Relaxed structures: Pm-3m YPd3(100) on Fm-3m TaN(100)

5 cells of YPd3(100) on 9 of TaN(100), with [02-1] along [011]; the film is strained by +2.0% and +2.0% in the plane and −2.1% along its normal. The learned potential PET-MAD placed the film on the substrate, for up to three pairs of terminations. DFT then relaxed up to 6 Å on each side of the interface, with the rest of the substrate held and the rest of the film rigid, and the same atoms of each slab alone.

The interface (54 N, 45 Pd, 54 Ta and 15 Y atoms), relaxed in r2SCAN+rVV10:
168
Lattice="9.3095 0 0 0 9.3095 0 0 0 38.4" pbc="T T F"
N 2.826 3.003 7.367
N 5.929 3.003 7.367
N 9.032 3.003 7.367
N 2.826 6.106 7.367
N 5.929 6.106 7.367
N 9.032 6.106 7.367
N 2.826 9.209 7.367
N 5.929 9.209 7.367
N 9.032 9.209 7.367
Ta 1.272 1.448 7.728
Ta 4.376 1.448 7.728
Ta 7.479 1.448 7.728
Ta 1.272 4.551 7.728
Ta 4.376 4.551 7.728
Ta 7.479 4.551 7.728
Ta 1.272 7.654 7.728
Ta 4.376 7.654 7.728
Ta 7.479 7.654 7.728
Ta 2.865 3.025 9.653
Ta 5.969 3.025 9.653
Ta 9.072 3.025 9.653
Ta 2.865 6.128 9.653
Ta 5.969 6.128 9.653
Ta 9.072 6.128 9.653
Ta 2.865 9.231 9.653
Ta 5.969 9.231 9.653
Ta 9.072 9.231 9.653
N 1.314 1.476 9.904
N 4.418 1.476 9.904
N 7.521 1.476 9.904
N 1.314 4.58 9.904
N 4.418 4.58 9.904
N 7.521 4.58 9.904
N 1.314 7.683 9.904
N 4.418 7.683 9.904
N 7.521 7.683 9.904
N 2.802 3.011 11.908
N 5.905 3.011 11.908
N 9.009 3.011 11.908
N 2.802 6.114 11.908
N 5.905 6.114 11.908
N 9.009 6.114 11.908
N 2.802 9.217 11.908
N 5.905 9.217 11.908
N 9.009 9.217 11.908
Ta 1.259 1.462 12.119
Ta 4.362 1.462 12.119
Ta 7.465 1.462 12.119
Ta 1.259 4.565 12.119
Ta 4.362 4.565 12.119
Ta 7.465 4.565 12.119
Ta 1.259 7.668 12.119
Ta 4.362 7.668 12.119
Ta 7.465 7.668 12.119
Ta 6.112 0.002 14.096
Ta 9.082 0.122 14.143
Ta 3.012 3.107 14.148
Ta 6.175 6.188 14.144
Ta 2.838 6.376 14.108
N 4.355 1.323 14.212
N 1.536 1.502 14.205
N 7.453 1.704 14.248
Ta 5.758 3.072 14.202
N 7.482 4.394 14.189
N 1.399 4.668 14.179
N 4.417 4.871 14.21
Ta 8.974 6.128 14.198
N 4.624 7.712 14.207
Ta 2.852 9.067 14.175
Ta 9.165 3.015 14.305
N 1.108 7.741 14.358
N 7.63 7.829 14.397
N 5.898 0.018 16.336
Ta 1.208 1.598 16.313
Ta 4.443 1.659 16.322
Ta 4.429 4.513 16.32
Ta 1.248 4.562 16.286
Ta 7.544 4.723 16.297
N 2.876 6.048 16.313
Ta 4.277 7.721 16.302
N 2.853 0.094 16.392
Ta 7.566 1.486 16.367
N 2.818 3.078 16.437
N 5.921 6.2 16.411
N 9.152 9.256 16.436
N 6.086 3.096 16.471
N 9.09 6.224 16.517
Ta 1.4 7.686 16.555
Ta 7.493 7.817 16.604
N 8.985 3.113 16.654
N 4.426 1.568 18.399
N 4.355 4.606 18.419
N 4.441 7.754 18.427
N 1.325 1.556 18.464
N 7.476 1.6 18.537
N 1.368 4.565 18.482
N 7.474 4.672 18.454
Ta 2.832 6.253 18.545
Ta 8.914 0.003 18.65
Ta 6.073 6.372 18.641
Ta 2.865 9.143 18.597
Ta 6.046 9.229 18.6
Ta 5.889 3.161 18.739
Ta 9.279 6.238 18.723
N 1.277 7.876 18.78
Ta 9.027 3.141 18.909
N 7.622 7.676 18.867
Ta 2.834 2.985 18.951
Pd 7.929 5.006 20.819
Pd 0.636 1.441 20.859
Pd 7.112 2.192 20.877
Pd 1.456 4.271 20.873
Pd 3.361 0.526 21.02
Pd 4.356 3.27 21.024
Pd 5.178 6.041 21.024
Pd 2.424 6.957 21.056
Pd 8.901 7.888 21.061
Pd 6.066 8.855 21.13
Pd 2.4 2.364 22.944
Y 8.929 3.249 22.922
Pd 8.015 0.473 22.963
Y 5.226 1.427 23.048
Pd 6.159 4.174 22.959
Y 3.299 5.124 23.033
Pd 0.516 6.022 22.956
Y 7.078 6.927 22.994
Pd 4.241 7.912 22.969
Y 1.46 8.864 22.987
Pd 3.333 0.473 24.96
Pd 0.552 1.402 24.962
Pd 7.085 2.328 24.973
Pd 4.27 3.264 24.972
Pd 1.462 4.179 24.972
Pd 8.001 5.103 24.974
Pd 5.203 6.045 24.963
Pd 2.392 6.987 24.968
Pd 8.923 7.907 24.965
Pd 6.14 8.832 24.954
Pd 7.997 0.463 26.963
Y 5.201 1.392 26.954
Pd 2.411 2.325 26.963
Y 8.925 3.254 26.954
Pd 6.135 4.187 26.963
Y 3.339 5.116 26.954
Pd 0.549 6.049 26.963
Y 7.063 6.978 26.954
Pd 4.273 7.911 26.963
Y 1.478 8.84 26.954
Pd 3.343 0.461 28.984
Pd 0.55 1.394 28.985
Pd 7.066 2.323 28.984
Pd 4.274 3.256 28.985
Pd 1.481 4.185 28.984
Pd 7.998 5.118 28.985
Pd 5.204 6.047 28.984
Pd 2.412 6.98 28.985
Pd 8.928 7.909 28.984
Pd 6.136 8.842 28.985
Pd 7.997 0.463 30.781
Pd 2.412 2.325 30.781
Pd 6.135 4.186 30.781
Pd 0.55 6.048 30.781
Pd 4.273 7.91 30.781
Y 5.207 1.395 31.011
Y 8.93 3.256 31.011
Y 3.345 5.118 31.011
Y 7.068 6.98 31.011
Y 1.483 8.842 31.011

The strained slab of Pm-3m YPd3(100) alone (45 Pd and 15 Y atoms), relaxed in r2SCAN+rVV10:
60
Lattice="9.3095 0 0 0 9.3095 0 0 0 23.04" pbc="T T F"
Pd 3.386 0.311 6.563
Pd 0.593 1.242 6.563
Pd 7.11 2.173 6.563
Pd 4.317 3.104 6.563
Pd 1.524 4.035 6.563
Pd 8.041 4.966 6.563
Pd 5.248 5.896 6.563
Pd 2.455 6.827 6.563
Pd 8.971 7.758 6.563
Pd 6.179 8.689 6.563
Y 5.248 1.241 8.434
Y 8.972 3.103 8.434
Y 3.386 4.965 8.434
Y 7.11 6.827 8.434
Y 1.524 8.689 8.434
Pd 8.041 0.311 8.504
Pd 2.455 2.173 8.504
Pd 6.179 4.035 8.504
Pd 0.593 5.896 8.504
Pd 4.317 7.758 8.504
Pd 3.386 0.31 10.471
Pd 0.594 1.242 10.471
Pd 7.11 2.172 10.471
Pd 4.318 3.104 10.471
Pd 1.524 4.034 10.471
Pd 8.041 4.966 10.471
Pd 5.248 5.896 10.471
Pd 2.456 6.827 10.471
Pd 8.972 7.758 10.471
Pd 6.18 8.689 10.471
Pd 8.043 0.311 12.436
Y 5.247 1.24 12.427
Pd 2.457 2.173 12.436
Y 8.971 3.102 12.427
Pd 6.181 4.035 12.436
Y 3.385 4.964 12.427
Pd 0.595 5.897 12.436
Y 7.109 6.826 12.427
Pd 4.319 7.759 12.436
Y 1.523 8.688 12.427
Pd 3.388 0.31 14.458
Pd 0.596 1.242 14.459
Pd 7.112 2.171 14.458
Pd 4.32 3.104 14.459
Pd 1.526 4.033 14.458
Pd 8.044 4.966 14.459
Pd 5.25 5.895 14.458
Pd 2.458 6.828 14.459
Pd 8.974 7.757 14.458
Pd 6.182 8.69 14.459
Pd 8.043 0.311 16.254
Pd 2.457 2.173 16.254
Pd 6.181 4.035 16.254
Pd 0.595 5.896 16.254
Pd 4.319 7.758 16.254
Y 5.252 1.243 16.484
Y 8.976 3.105 16.484
Y 3.39 4.966 16.484
Y 7.114 6.828 16.484
Y 1.529 8.69 16.484

The interface (54 N, 45 Pd, 54 Ta and 15 Y atoms), relaxed in r2SCAN+rVV10:
168
Lattice="9.3095 0 0 0 9.3095 0 0 0 38.4" pbc="T T F"
N 2.826 3.003 7.332
N 5.929 3.003 7.332
N 9.032 3.003 7.332
N 2.826 6.106 7.332
N 5.929 6.106 7.332
N 9.032 6.106 7.332
N 2.826 9.209 7.332
N 5.929 9.209 7.332
N 9.032 9.209 7.332
Ta 1.272 1.448 7.693
Ta 4.376 1.448 7.693
Ta 7.479 1.448 7.693
Ta 1.272 4.551 7.693
Ta 4.376 4.551 7.693
Ta 7.479 4.551 7.693
Ta 1.272 7.654 7.693
Ta 4.376 7.654 7.693
Ta 7.479 7.654 7.693
Ta 2.865 3.025 9.618
Ta 5.969 3.025 9.618
Ta 9.072 3.025 9.618
Ta 2.865 6.128 9.618
Ta 5.969 6.128 9.618
Ta 9.072 6.128 9.618
Ta 2.865 9.231 9.618
Ta 5.969 9.231 9.618
Ta 9.072 9.231 9.618
N 1.314 1.476 9.87
N 4.418 1.476 9.87
N 7.521 1.476 9.87
N 1.314 4.58 9.87
N 4.418 4.58 9.87
N 7.521 4.58 9.87
N 1.314 7.683 9.87
N 4.418 7.683 9.87
N 7.521 7.683 9.87
N 2.802 3.011 11.873
N 5.905 3.011 11.873
N 9.009 3.011 11.873
N 2.802 6.114 11.873
N 5.905 6.114 11.873
N 9.009 6.114 11.873
N 2.802 9.217 11.873
N 5.905 9.217 11.873
N 9.009 9.217 11.873
Ta 1.259 1.462 12.084
Ta 4.362 1.462 12.084
Ta 7.465 1.462 12.084
Ta 1.259 4.565 12.084
Ta 4.362 4.565 12.084
Ta 7.465 4.565 12.084
Ta 1.259 7.668 12.084
Ta 4.362 7.668 12.084
Ta 7.465 7.668 12.084
Ta 6.207 0.158 14.05
Ta 6.199 3.269 14.049
Ta 0 6.364 14.046
Ta 0.007 0.151 14.054
Ta 3.105 0.156 14.065
Ta 0.023 3.25 14.051
Ta 3.102 3.256 14.06
Ta 3.114 6.368 14.052
Ta 6.19 6.375 14.064
N 7.751 1.712 14.337
N 7.754 4.81 14.291
N 7.752 7.911 14.348
N 1.546 1.696 14.382
N 4.648 1.703 14.365
N 1.551 4.814 14.361
N 4.639 4.804 14.37
N 1.548 7.906 14.369
N 4.644 7.92 14.39
N 6.18 0.11 16.316
N 9.207 0.094 16.325
N 9.243 3.206 16.328
N 6.084 3.26 16.289
N 9.251 6.219 16.301
N 3.061 6.34 16.347
N 3.041 0.11 16.401
N 3.004 3.193 16.36
N 6.147 6.274 16.351
Ta 7.664 1.642 16.537
Ta 7.665 4.696 16.481
Ta 1.446 1.652 16.631
Ta 4.596 1.699 16.568
Ta 1.496 4.739 16.593
Ta 4.541 4.794 16.614
Ta 1.477 7.819 16.566
Ta 7.685 7.817 16.552
Ta 4.629 7.866 16.64
Ta 6.371 3.022 18.511
Ta 9.145 6.588 18.508
Ta 5.981 0.028 18.566
Ta 3.056 0.093 18.605
Ta 0.106 0.211 18.559
Ta 0.014 3.232 18.608
Ta 3.237 3.271 18.611
N 7.753 4.802 18.59
Ta 2.924 6.211 18.612
Ta 6.135 6.316 18.664
N 7.752 1.51 18.767
N 4.774 4.703 18.836
N 1.37 4.827 18.817
N 7.676 8.051 18.773
N 4.648 1.701 18.894
N 1.645 1.752 18.899
N 4.48 7.773 18.918
N 1.532 7.861 18.91
Pd 4.827 1.055 21.118
Pd 1.105 8.34 21.099
Y 7.65 0.015 21.197
Y 1.886 1.882 21.257
Pd 8.423 2.858 21.287
Y 5.596 4.017 21.29
Pd 2.954 4.73 21.319
Y 0.257 5.398 21.288
Y 4.083 7.571 21.273
Pd 6.767 6.558 21.399
Pd 2.955 0.058 23.164
Pd 0.148 0.927 23.195
Pd 6.622 1.927 23.164
Pd 3.861 2.813 23.189
Pd 2.051 6.606 23.182
Pd 8.638 7.497 23.181
Pd 5.78 8.523 23.218
Pd 1.088 3.718 23.267
Pd 7.616 4.684 23.259
Pd 4.805 5.693 23.292
Y 7.622 0.057 25.228
Pd 4.814 0.994 25.213
Y 2.032 1.896 25.242
Pd 8.535 2.825 25.21
Y 5.747 3.768 25.241
Pd 2.956 4.708 25.206
Y 0.175 5.647 25.239
Pd 6.701 6.591 25.193
Y 3.889 7.527 25.245
Pd 1.113 8.432 25.213
Pd 2.962 0.056 27.187
Pd 0.17 0.985 27.187
Pd 6.686 1.918 27.187
Pd 3.893 2.847 27.187
Pd 1.101 3.78 27.187
Pd 7.617 4.709 27.187
Pd 4.824 5.641 27.187
Pd 2.031 6.571 27.187
Pd 8.548 7.503 27.187
Pd 5.755 8.433 27.187
Y 7.618 0.055 29.215
Pd 4.824 0.987 29.173
Y 2.033 1.917 29.215
Pd 8.548 2.848 29.173
Y 5.757 3.779 29.215
Pd 2.962 4.71 29.173
Y 0.171 5.641 29.215
Pd 6.686 6.572 29.173
Y 3.895 7.503 29.215
Pd 1.1 8.434 29.173
Pd 2.963 0.055 31.102
Pd 0.169 0.986 31.102
Pd 6.687 1.917 31.102
Pd 3.893 2.848 31.102
Pd 1.101 3.779 31.102
Pd 7.617 4.71 31.102
Pd 4.825 5.641 31.102
Pd 2.031 6.571 31.102
Pd 8.549 7.503 31.102
Pd 5.755 8.433 31.102

The strained slab of Pm-3m YPd3(100) alone (45 Pd and 15 Y atoms), relaxed in r2SCAN+rVV10:
60
Lattice="9.3095 0 0 0 9.3095 0 0 0 23.04" pbc="T T F"
Y 1.881 1.756 6.604
Y 5.605 3.618 6.604
Y 0.019 5.48 6.604
Y 3.743 7.342 6.604
Y 7.467 9.204 6.604
Pd 4.673 0.825 6.774
Pd 8.397 2.687 6.774
Pd 2.812 4.549 6.774
Pd 6.535 6.411 6.774
Pd 0.95 8.273 6.774
Pd 0.019 0.826 8.585
Pd 6.535 1.756 8.585
Pd 3.743 2.688 8.585
Pd 0.95 3.618 8.585
Pd 7.467 4.55 8.585
Pd 4.674 5.48 8.585
Pd 1.881 6.412 8.585
Pd 8.397 7.342 8.585
Pd 5.605 8.273 8.585
Pd 2.812 9.204 8.585
Pd 4.674 0.826 10.589
Y 1.881 1.756 10.618
Pd 8.398 2.687 10.589
Y 5.605 3.618 10.618
Pd 2.812 4.549 10.589
Y 0.019 5.48 10.618
Pd 6.536 6.411 10.589
Y 3.743 7.342 10.618
Pd 0.95 8.273 10.589
Y 7.467 9.204 10.618
Pd 0.019 0.825 12.568
Pd 6.536 1.758 12.568
Pd 3.743 2.687 12.568
Pd 0.95 3.619 12.568
Pd 7.467 4.549 12.568
Pd 4.674 5.481 12.568
Pd 1.881 6.41 12.568
Pd 8.398 7.343 12.568
Pd 5.605 8.272 12.568
Pd 2.812 9.205 12.568
Pd 4.674 0.826 14.553
Y 1.883 1.757 14.595
Pd 8.397 2.688 14.553
Y 5.606 3.619 14.595
Pd 2.812 4.55 14.553
Y 0.021 5.481 14.595
Pd 6.535 6.412 14.553
Y 3.744 7.342 14.595
Pd 0.95 8.274 14.553
Y 7.468 9.204 14.595
Pd 0.019 0.826 16.483
Pd 6.537 1.757 16.483
Pd 3.742 2.687 16.483
Pd 0.951 3.619 16.483
Pd 7.466 4.549 16.483
Pd 4.675 5.481 16.483
Pd 1.881 6.411 16.483
Pd 8.399 7.342 16.483
Pd 5.604 8.273 16.483
Pd 2.813 9.204 16.483
